Relaxed structures: Fm-3m Th(100) on P21/m Bi2In4S9(100)

10 cells of Th(100) on 2 of Bi2In4S9(100), with [01-3] along [010]; the film is strained by +2.3% and −1.1% in the plane and −1.7% along its normal. The learned potential PET-MAD placed the film on the substrate, for up to three pairs of terminations. DFT then relaxed up to 6 Å on each side of the interface, with the rest of the substrate held and the rest of the film rigid, and the same atoms of each slab alone.

The strained slab of Fm-3m Th(100) alone (Th50), relaxed in r2SCAN+rVV10:
50
Lattice="7.8496 0 0 0 16.2439 0 0 0 22.4" pbc="T T F"
Th 1.396 0.897 6.271
Th 6.105 2.522 6.271
Th 2.966 4.146 6.271
Th 7.675 5.771 6.271
Th 4.535 7.395 6.271
Th 1.396 9.02 6.271
Th 6.105 10.644 6.271
Th 2.966 12.268 6.271
Th 7.675 13.893 6.271
Th 4.535 15.517 6.271
Th 6.89 0.085 8.693
Th 3.75 1.709 8.693
Th 0.611 3.333 8.693
Th 5.32 4.958 8.693
Th 2.18 6.582 8.693
Th 6.89 8.207 8.693
Th 3.75 9.831 8.693
Th 0.611 11.456 8.693
Th 5.32 13.08 8.693
Th 2.18 14.704 8.693
Th 1.397 0.894 11.209
Th 6.106 2.519 11.209
Th 2.967 4.143 11.209
Th 7.676 5.768 11.209
Th 4.537 7.392 11.209
Th 1.397 9.016 11.209
Th 6.106 10.641 11.209
Th 2.967 12.265 11.209
Th 7.676 13.889 11.209
Th 4.537 15.514 11.209
Th 6.889 0.088 13.528
Th 3.749 1.713 13.528
Th 0.609 3.337 13.528
Th 5.319 4.962 13.528
Th 2.179 6.586 13.528
Th 6.889 8.21 13.528
Th 3.749 9.835 13.528
Th 0.609 11.459 13.528
Th 5.319 13.084 13.528
Th 2.179 14.708 13.528
Th 1.39 0.903 15.826
Th 6.1 2.527 15.826
Th 2.96 4.152 15.826
Th 7.67 5.776 15.826
Th 4.53 7.4 15.826
Th 1.39 9.025 15.826
Th 6.1 10.649 15.826
Th 2.96 12.274 15.826
Th 7.67 13.898 15.826
Th 4.53 15.522 15.826
